Relaxed point defects in HfZr4N6 (Cmcm)

Each is one defect in a periodic cell, named by the atoms that it adds and removes. Nearby atoms may have rearranged, and its site needn't be the most stable one. Unless it was free, the lattice is the bulk crystal's, which may come from another functional.

O in place of one N atom (Hf10N59OZr40), relaxed in r2SCAN:
110
Lattice="-7.8351 -5.3143 0 0 -10.6286 0 0 -21.2571 16.1089" pbc="T T T"
N -6.256 -10.629 0.005
N -3.131 -10.624 0.003
N -4.697 -5.31 0.003
N -1.572 -5.315 0.005
Zr -6.278 -14.528 0.738
Zr -1.55 -9.214 0.738
Zr -7.831 -9.194 0.775
Zr -4.706 -9.193 0.764
Zr -3.122 -3.879 0.764
N -4.681 -13.034 1.349
N -3.148 -7.72 1.349
N -1.572 -13.093 1.432
N -7.832 -13.037 1.351
N -6.257 -7.779 1.433
Zr -7.832 -16.949 2.041
Zr -6.259 -11.762 2.266
Zr -3.111 -11.732 2.258
Zr -4.718 -6.418 2.258
Zr -1.569 -6.448 2.266
N -6.241 -15.462 2.722
N -3.126 -15.502 2.705
N -7.832 -10.191 2.692
N -4.704 -10.187 2.704
N -1.588 -10.147 2.722
Hf -6.235 -19.741 4.004
O -7.833 -18.202 4.029
N -4.718 -18.183 4.036
Hf -7.833 -14.418 4.028
Hf -4.707 -14.406 4.046
Hf -1.596 -14.426 4.005
N -6.268 -12.864 4.04
N -3.112 -12.868 4.036
Hf -3.123 -9.091 4.046
N -1.563 -7.55 4.04
N -7.833 -20.787 5.335
N -4.709 -20.802 5.338
N -3.122 -15.488 5.338
N -6.277 -15.502 5.353
N -1.554 -10.187 5.353
Zr -6.269 -22.345 5.849
Zr -4.695 -17.045 5.838
Zr -1.563 -17.03 5.849
Zr -3.138 -11.73 5.837
Zr -7.834 -17.023 5.863
N -7.834 -23.69 6.685
N -6.275 -18.371 6.669
N -3.129 -18.384 6.666
N -4.703 -13.07 6.666
N -1.557 -13.057 6.668
Zr -7.834 -19.825 7.294
Zr -4.699 -19.825 7.301
Zr -1.57 -19.826 7.298
Zr -6.263 -14.512 7.298
Zr -3.134 -14.511 7.301
N -7.834 -15.97 8
N -6.27 -21.257 8.055
N -3.136 -21.255 8.056
N -4.697 -15.941 8.056
N -1.563 -15.943 8.056
Zr -7.834 -22.689 8.81
Zr -4.698 -22.686 8.807
Zr -1.569 -22.69 8.807
Zr -6.264 -17.375 8.807
Zr -3.135 -17.371 8.807
N -6.275 -24.149 9.421
N -3.129 -24.134 9.435
N -7.834 -18.82 9.429
N -4.703 -18.82 9.435
N -1.558 -18.834 9.42
Zr -4.697 -25.469 10.269
Zr -6.268 -20.168 10.261
Zr -3.135 -20.155 10.269
Zr -1.564 -14.853 10.261
Zr -7.834 -25.43 10.354
N -6.275 -27.016 10.746
N -1.556 -21.701 10.745
N -7.834 -21.717 10.772
N -4.699 -21.711 10.759
N -3.133 -16.396 10.759
N -6.266 -29.649 12.068
Hf -7.833 -28.095 12.077
Hf -4.704 -28.101 12.065
N -7.833 -24.33 12.105
N -4.698 -24.336 12.075
N -1.565 -24.335 12.068
Hf -6.27 -22.807 12.109
Hf -3.126 -22.787 12.064
N -3.133 -19.021 12.075
Hf -1.561 -17.493 12.109
N -7.832 -32.31 13.43
N -6.243 -27.048 13.391
N -3.137 -27.007 13.418
N -4.693 -21.693 13.418
N -1.587 -21.733 13.391
Zr -6.257 -30.744 13.844
Zr -1.571 -25.429 13.844
Zr -3.113 -30.775 13.855
Zr -4.715 -25.461 13.855
Zr -7.832 -25.537 14.009
N -7.832 -29.471 14.749
N -1.579 -29.419 14.709
N -6.249 -24.105 14.709
N -4.684 -29.477 14.765
N -3.145 -24.162 14.765
Zr -7.832 -33.306 15.34
Zr -4.7 -33.31 15.347
Zr -3.129 -27.995 15.347
Zr -6.284 -27.987 15.387
Zr -1.544 -22.672 15.387
N -7.832 -26.55 16.092

C in place of one N atom (CHf10N59Zr40), relaxed in r2SCAN:
110
Lattice="-7.8351 -5.3143 0 0 -10.6286 0 0 -21.2571 16.1089" pbc="T T T"
C -7.833 -15.942 0.001
N -6.257 -10.627 0.001
N -3.136 -10.627 0.001
N -4.695 -5.313 0.001
N -1.574 -5.313 0.001
Zr -6.28 -14.525 0.744
Zr -1.551 -9.211 0.744
Zr -7.833 -9.199 0.767
Zr -4.704 -9.198 0.76
Zr -3.127 -3.883 0.761
N -4.678 -13.025 1.349
N -3.153 -7.711 1.349
N -1.579 -13.098 1.411
N -7.833 -13.029 1.364
N -6.252 -7.784 1.412
Zr -7.833 -16.984 2.114
Zr -3.11 -11.726 2.238
Zr -4.721 -6.411 2.238
Zr -6.256 -11.756 2.27
Zr -1.575 -6.442 2.269
N -6.238 -15.464 2.729
N -3.136 -15.505 2.697
N -7.833 -10.202 2.685
N -4.695 -10.191 2.697
N -1.592 -10.15 2.729
Hf -6.272 -19.708 4
N -7.833 -18.197 4.021
N -4.697 -18.177 4.03
Hf -7.833 -14.414 4.034
Hf -4.704 -14.411 4.043
Hf -1.559 -14.393 4
N -6.265 -12.865 4.044
N -3.133 -12.863 4.03
Hf -3.126 -9.097 4.042
N -1.566 -7.55 4.043
N -7.833 -20.8 5.339
N -4.694 -20.805 5.354
N -6.269 -15.501 5.37
N -3.137 -15.491 5.354
N -1.562 -10.186 5.37
Zr -7.833 -17.084 5.757
Zr -4.695 -17.06 5.812
Zr -1.562 -17.03 5.85
Zr -3.135 -11.745 5.813
Zr -6.268 -22.343 5.851
N -7.833 -23.695 6.681
N -6.266 -18.36 6.701
N -3.129 -18.374 6.686
N -4.7 -13.061 6.684
N -1.565 -13.046 6.7
Zr -7.832 -19.83 7.299
Zr -4.699 -19.83 7.298
Zr -1.561 -19.835 7.294
Zr -6.269 -14.52 7.294
Zr -3.131 -14.516 7.297
N -6.269 -21.256 8.055
N -3.137 -21.256 8.055
N -7.833 -15.942 8.055
N -4.693 -15.942 8.055
N -1.56 -15.942 8.055
Zr -7.832 -22.681 8.811
Zr -4.699 -22.682 8.813
Zr -1.561 -22.677 8.816
Zr -6.269 -17.363 8.817
Zr -3.131 -17.368 8.813
N -6.265 -24.151 9.41
N -3.129 -24.137 9.425
N -7.833 -18.816 9.43
N -4.7 -18.822 9.426
N -1.565 -18.837 9.41
Zr -4.695 -25.452 10.298
Zr -6.268 -20.169 10.259
Zr -3.135 -20.138 10.298
Zr -1.562 -14.853 10.261
Zr -7.833 -25.427 10.353
N -6.269 -27.011 10.741
N -1.562 -21.697 10.741
N -7.833 -21.712 10.771
N -4.694 -21.706 10.757
N -3.137 -16.392 10.757
N -6.265 -29.647 12.067
Hf -7.833 -28.098 12.076
Hf -4.704 -28.101 12.067
N -7.833 -24.315 12.09
N -4.697 -24.334 12.081
N -1.566 -24.333 12.067
Hf -6.272 -22.804 12.111
Hf -3.126 -22.786 12.068
N -3.133 -19.021 12.081
Hf -1.559 -17.49 12.111
N -7.833 -32.31 13.425
N -6.238 -27.048 13.382
N -3.135 -27.007 13.413
N -4.695 -21.693 13.414
N -1.592 -21.733 13.382
Zr -6.256 -30.755 13.84
Zr -1.575 -25.441 13.841
Zr -3.11 -30.786 13.873
Zr -4.72 -25.473 13.873
Zr -7.833 -25.527 13.996
N -7.833 -29.483 14.746
N -1.579 -29.414 14.699
N -6.252 -24.1 14.699
N -4.679 -29.486 14.761
N -3.152 -24.173 14.762
Zr -7.833 -33.313 15.344
Zr -4.704 -33.314 15.35
Zr -3.127 -28 15.35
Zr -6.28 -27.987 15.367
Zr -1.551 -22.672 15.367

Cl in place of one N atom (ClHf10N59Zr40), relaxed in r2SCAN:
110
Lattice="-7.8351 -5.3143 0 0 -10.6286 0 0 -21.2571 16.1089" pbc="T T T"
Zr -6.274 -14.521 0.688
Zr -4.709 -9.194 0.74
Zr -1.556 -9.206 0.687
Zr -3.122 -3.88 0.74
Zr -7.833 -9.188 0.775
N -1.572 -13.068 1.347
N -7.833 -13.039 1.305
N -4.672 -13.041 1.327
N -6.259 -7.754 1.347
N -3.159 -7.726 1.327
Zr -7.833 -16.839 1.825
Zr -6.267 -11.79 2.217
Zr -3.097 -11.763 2.243
Zr -1.563 -6.476 2.217
Zr -4.734 -6.448 2.245
N -6.25 -15.457 2.688
N -3.149 -15.544 2.693
N -7.833 -10.222 2.685
N -4.681 -10.23 2.693
N -1.581 -10.142 2.687
Hf -6.092 -19.922 4.028
N -4.719 -18.239 4.028
Cl -7.833 -18.054 4.028
Hf -1.739 -14.608 4.028
Hf -7.832 -14.485 4.028
Hf -4.772 -14.441 4.028
N -6.286 -12.881 4.028
N -3.111 -12.924 4.028
Hf -3.058 -9.127 4.028
N -1.544 -7.567 4.028
N -7.833 -20.85 5.371
N -4.681 -20.858 5.363
N -6.25 -15.457 5.368
N -3.149 -15.543 5.363
N -1.581 -10.143 5.368
Zr -6.267 -22.418 5.84
Zr -4.734 -17.076 5.812
Zr -1.563 -17.104 5.84
Zr -3.097 -11.762 5.813
Zr -7.832 -16.839 6.231
N -6.259 -18.381 6.709
N -3.159 -18.354 6.729
N -1.571 -13.067 6.71
N -4.671 -13.04 6.729
N -7.833 -23.668 6.751
Zr -7.833 -19.817 7.281
Zr -4.709 -19.823 7.316
Zr -3.122 -14.508 7.316
Zr -1.556 -19.835 7.369
Zr -6.274 -14.52 7.368
N -6.26 -21.257 8.06
N -3.139 -21.243 8.087
N -4.692 -15.929 8.087
N -1.571 -15.942 8.06
N -7.833 -26.484 8.225
Zr -7.833 -22.674 8.848
Zr -4.698 -22.679 8.834
Zr -1.544 -22.666 8.813
Zr -6.286 -17.352 8.813
Zr -3.132 -17.365 8.834
N -3.141 -24.161 9.412
N -7.833 -18.844 9.441
N -4.69 -18.847 9.412
N -6.247 -24.088 9.49
N -1.584 -18.774 9.489
Zr -7.833 -25.495 10.233
Zr -4.71 -25.458 10.308
Zr -6.26 -20.133 10.311
Zr -3.12 -20.143 10.308
Zr -1.571 -14.818 10.311
N -6.239 -27.028 10.787
N -7.833 -21.675 10.757
N -4.691 -21.686 10.755
N -1.592 -21.714 10.787
N -3.14 -16.371 10.755
N -6.262 -29.641 12.082
Hf -7.833 -28.08 12.083
Hf -4.712 -28.083 12.083
N -7.833 -24.311 12.083
N -4.687 -24.329 12.083
N -1.569 -24.327 12.082
Hf -6.277 -22.839 12.083
Hf -3.118 -22.769 12.083
N -3.144 -19.015 12.083
Hf -1.554 -17.525 12.083
N -7.833 -32.303 13.408
N -6.239 -27.028 13.378
N -3.14 -27 13.41
N -4.691 -21.686 13.41
N -1.592 -21.714 13.378
Zr -6.26 -30.761 13.854
Zr -3.12 -30.772 13.857
Zr -7.833 -25.495 13.932
Zr -4.711 -25.458 13.857
Zr -1.571 -25.446 13.854
N -7.833 -29.472 14.724
N -1.584 -29.403 14.676
N -6.247 -24.088 14.676
N -4.69 -29.475 14.753
N -3.141 -24.161 14.753
Zr -7.833 -33.302 15.316
Zr -4.698 -33.307 15.331
Zr -3.132 -27.993 15.331
Zr -6.287 -27.98 15.352
Zr -1.544 -22.666 15.353
N -7.833 -26.483 15.94
N -6.26 -31.885 16.105
N -3.139 -31.871 16.078
N -4.692 -26.557 16.078
N -1.571 -26.571 16.105

Se in place of one N atom (Hf10N59SeZr40), relaxed in r2SCAN:
110
Lattice="-7.8351 -5.3143 0 0 -10.6286 0 0 -21.2571 16.1089" pbc="T T T"
Zr -6.279 -14.517 0.663
Zr -4.707 -9.205 0.737
Zr -1.557 -9.203 0.663
Zr -3.129 -3.89 0.737
Zr 0 -3.875 0.775
N -1.587 -13.064 1.294
N -4.669 -13.037 1.31
N -6.248 -7.75 1.294
N -3.166 -7.723 1.31
N 0 -7.722 1.284
Zr 0 -11.514 1.799
Zr -6.269 -11.81 2.216
Zr -1.566 -6.496 2.216
Zr -3.092 -11.781 2.25
Zr -4.743 -6.467 2.25
N -3.155 -15.557 2.675
N -6.241 -15.449 2.668
N -4.68 -10.243 2.675
N -1.594 -10.135 2.668
N 0 -4.944 2.67
Hf -6.115 -19.933 4.027
N -4.674 -18.253 4.027
Hf -1.72 -14.618 4.027
Hf -4.783 -14.455 4.027
N -6.299 -12.893 4.027
N -3.161 -12.939 4.027
Se 0 -12.708 4.027
Hf 0 -9.22 4.027
Hf -3.052 -9.14 4.027
N -1.536 -7.579 4.027
N -4.68 -20.871 5.379
N -3.155 -15.557 5.379
N 0 -15.572 5.385
N -6.241 -15.449 5.386
N -1.594 -10.135 5.386
Zr -6.269 -22.439 5.839
Zr -4.743 -17.096 5.804
Zr -1.566 -17.125 5.839
Zr -3.092 -11.781 5.804
Zr 0 -11.514 6.256
N -3.166 -18.351 6.744
N -4.669 -13.037 6.744
N -6.248 -18.378 6.76
N 0 -18.35 6.77
N -1.587 -13.064 6.76
Zr -4.707 -19.833 7.317
Zr -3.129 -14.519 7.317
Zr 0 -14.504 7.28
Zr -1.557 -19.832 7.391
Zr -6.279 -14.517 7.391
N -6.262 -21.252 8.068
N -3.139 -21.239 8.104
N -4.696 -15.925 8.104
N -1.573 -15.937 8.068
N 0 -21.167 8.254
Zr -4.7 -22.679 8.84
Zr -1.549 -22.661 8.833
Zr -3.135 -17.365 8.84
Zr -6.286 -17.347 8.833
Zr 0 -17.357 8.856
N -3.143 -24.158 9.421
N -4.692 -18.844 9.421
N 0 -13.534 9.442
N -6.25 -24.078 9.508
N -1.585 -18.764 9.508
Zr 0 -20.173 10.242
Zr -4.712 -25.455 10.311
Zr -6.262 -20.133 10.315
Zr -3.123 -20.141 10.311
Zr -1.573 -14.818 10.315
N -6.238 -27.023 10.794
N -4.695 -21.681 10.759
N -1.597 -21.708 10.794
N -3.14 -16.366 10.759
N 0 -16.352 10.76
N -6.265 -29.638 12.082
Hf -4.712 -28.083 12.082
N -4.686 -24.325 12.082
N -1.57 -24.324 12.082
Hf -6.278 -22.841 12.082
Hf -3.123 -22.769 12.082
Hf 0 -22.762 12.082
N -3.149 -19.011 12.082
N 0 -18.985 12.082
Hf -1.557 -17.527 12.082
N -6.238 -27.023 13.369
N -3.14 -26.995 13.405
N 0 -26.98 13.404
N -4.695 -21.681 13.405
N -1.597 -21.708 13.369
Zr -6.262 -30.761 13.848
Zr -1.573 -25.447 13.848
Zr -3.123 -30.77 13.853
Zr -4.712 -25.455 13.853
Zr 0 -20.173 13.921
N -4.692 -29.472 14.743
N -1.585 -29.393 14.655
N -3.143 -24.158 14.743
N 0 -24.163 14.722
N -6.25 -24.078 14.655
Zr -4.7 -33.307 15.324
Zr -6.286 -27.975 15.33
Zr -3.135 -27.993 15.324
Zr 0 -27.985 15.308
Zr -1.549 -22.661 15.33
N 0 -21.167 15.909
N -6.262 -31.88 16.095
N -3.139 -31.868 16.059
N -4.696 -26.554 16.059
N -1.573 -26.566 16.095

F in place of one N atom (FHf10N59Zr40), relaxed in r2SCAN:
110
Lattice="-7.8351 -5.3143 0 0 -10.6286 0 0 -21.2571 16.1089" pbc="T T T"
N -6.262 -10.633 0.005
N -1.573 -5.318 0.005
Zr -6.276 -14.524 0.724
Zr -1.559 -9.21 0.724
Zr -4.715 -9.188 0.756
Zr -3.12 -3.874 0.756
Zr 0 -3.873 0.78
N -4.685 -13.043 1.35
N -3.15 -7.729 1.35
N 0 -7.725 1.333
N -1.567 -13.085 1.426
N -6.268 -7.771 1.426
Zr 0 -11.594 1.949
Zr -6.268 -11.758 2.233
Zr -3.11 -11.739 2.243
Zr -4.725 -6.424 2.243
Zr -1.567 -6.444 2.233
N -6.254 -15.466 2.709
N -3.131 -15.515 2.713
N -4.704 -10.201 2.713
N -1.581 -10.152 2.709
N 0 -4.873 2.706
Hf -6.156 -19.818 4.027
N -4.732 -18.203 4.027
Hf -1.679 -14.504 4.027
Hf -4.743 -14.42 4.027
N -6.278 -12.871 4.027
N -3.103 -12.889 4.027
F 0 -12.867 4.027
Hf -3.092 -9.105 4.027
Hf 0 -9.137 4.027
N -1.557 -7.557 4.027
N -4.704 -20.829 5.342
N -6.254 -15.466 5.346
N -3.131 -15.515 5.342
N 0 -15.502 5.348
N -1.581 -10.152 5.346
Zr -6.268 -22.387 5.822
Zr -4.725 -17.053 5.812
Zr -1.567 -17.073 5.822
Zr -3.11 -11.739 5.812
Zr 0 -11.594 6.106
N -6.268 -18.399 6.629
N -1.567 -13.085 6.629
N -3.15 -18.357 6.705
N 0 -18.354 6.721
N -4.685 -13.043 6.705
Zr -4.715 -19.817 7.299
Zr -1.559 -19.838 7.33
Zr -6.276 -14.524 7.33
Zr -3.12 -14.503 7.299
Zr 0 -14.501 7.275
N -6.262 -21.261 8.05
N -1.573 -15.947 8.05
N -3.138 -21.251 8.06
N 0 -21.204 8.128
N -4.697 -15.936 8.06
Zr -4.699 -22.682 8.82
Zr -1.546 -22.68 8.78
Zr -6.29 -17.366 8.78
Zr -3.136 -17.368 8.82
Zr 0 -17.367 8.831
N -3.143 -24.162 9.406
N -4.692 -18.848 9.406
N 0 -13.528 9.428
N -6.252 -24.106 9.459
N -1.583 -18.792 9.459
Zr 0 -20.196 10.215
Zr -4.714 -25.464 10.296
Zr -6.262 -20.134 10.301
Zr -3.121 -20.15 10.296
Zr -1.573 -14.82 10.301
N -4.693 -21.695 10.749
N -3.142 -16.381 10.749
N -6.248 -27.039 10.77
N -1.587 -21.724 10.77
N 0 -16.377 10.751
N -6.265 -29.65 12.082
Hf -4.714 -28.092 12.082
N -4.693 -24.339 12.082
N -1.57 -24.336 12.082
Hf -6.281 -22.84 12.082
Hf -3.121 -22.778 12.082
Hf 0 -22.769 12.082
N -3.142 -19.025 12.082
N 0 -19.025 12.082
Hf -1.554 -17.526 12.082
N -6.248 -27.039 13.393
N -3.142 -27.01 13.415
N 0 -27.005 13.413
N -4.693 -21.695 13.415
N -1.587 -21.724 13.393
Zr -6.262 -30.763 13.863
Zr -3.121 -30.778 13.868
Zr -4.714 -25.464 13.868
Zr -1.573 -25.449 13.863
Zr 0 -20.196 13.948
N -1.583 -29.42 14.704
N 0 -24.157 14.735
N -6.252 -24.106 14.704
N -4.692 -29.476 14.757
N -3.143 -24.162 14.757
Zr -4.699 -33.311 15.343
Zr -3.136 -27.997 15.343
Zr 0 -27.995 15.332
Zr -6.29 -27.995 15.384
Zr -1.546 -22.68 15.384
N 0 -21.204 16.036
N -3.138 -31.879 16.103
N -4.697 -26.565 16.103
